Computed properties of Y2Mn3CoGe4 (P-4m2)

Y2Mn3CoGe4 was modelled from Y2Mn3FeSi4 (P-4m2; itself a constructed crystal) by replacing Fe by Co, then replacing Si by Ge.

VASP relaxed the cell in r2SCAN, with PBE PAW potentials (Mn_pv, Co, Ge_d, Y_sv), a 500 eV cutoff, Gaussian smearing of 0.1 eV. A copy was also relaxed with PBEsol (VASP) and the machine-learned potential PET-OMat-S.

Computing times, on virtual CPUs of a shared Intel Xeon server
Method | k-points | One run
r2SCAN (VASP) | 9×9×3 | not given
PBEsol (VASP) | 9×9×3 | not given
PET-OMat-S | n/a | under 1 s on 1 CPU
PBEsol+DMFT (w2dynamics) | 8×8×4 | 10 min on 16 CPUs
One run is the wall time to compute the 10-atom cell from scratch, at fixed geometry with those k-points, plus any analysis of its bands, orbitals and charges, which differs between methods. DMFT's k-points and times are for primitive cells, which can have fewer atoms, and one run covers its bands and all the iterations of its loop.

r2SCAN tends to overstate a metal's moments. The formation energy's elemental references include antiferromagnetic fcc Mn. Bulk Y2Mn3CoGe4 was computed with parallel spins. At its relaxed geometry under PBEsol, one antiparallel start ends about 90 meV per magnetic atom higher, and no other order was tried. That test may not hold for r2SCAN, which finds much larger moments.

The crystal is tetragonal (P-4m2). Its primitive cell in POSCAR format:
Y2Mn3CoGe4
1.0
0 2.8539 -2.8539
0 2.8539 2.8539
10.8041 0 0
Ge Mn Co Y
4 3 1 2
Direct
0 0.5 0.6267
0.5 0 0.3733
0 0.5 0.8571
0.5 0 0.1429
0 0 0
0.5 0.5 0
0.5 0.5 0.5
0 0 0.5
0 0.5 0.2567
0.5 0 0.7433

Property | Method and value
Formation energy (eV/atom) | r2SCAN gives −0.581, PBEsol gives −0.557, PET-OMat-S gives −0.529
Spin moment per atom (μB) | r2SCAN gives 1.22, PBEsol gives 0.64
Volume per atom (Å³) | r2SCAN gives 17.60, PBEsol gives 15.96, PET-OMat-S gives 16.70
Bulk modulus (GPa) | PET-OMat-S gives 105

It has no band gap in r2SCAN, and the states at the Fermi level are mainly Mn d and Co d. Dynamical mean-field theory (PBEsol+DMFT in w2dynamics; U = 7.3 eV and J = 0.88 eV on Co d; U = 6 eV and J = 0.76 eV on Mn d) describes the paramagnet at 600 K. Such results depend on U and J. The paramagnet is a bad metal, in which d electrons of Mn scatter too strongly to form quasiparticles, so it has no mass enhancement. It has unscreened d moments of up to 3.2 μB.

At 0 K, PET-OMat-S finds no imaginary vibration in a supercell of 40 atoms.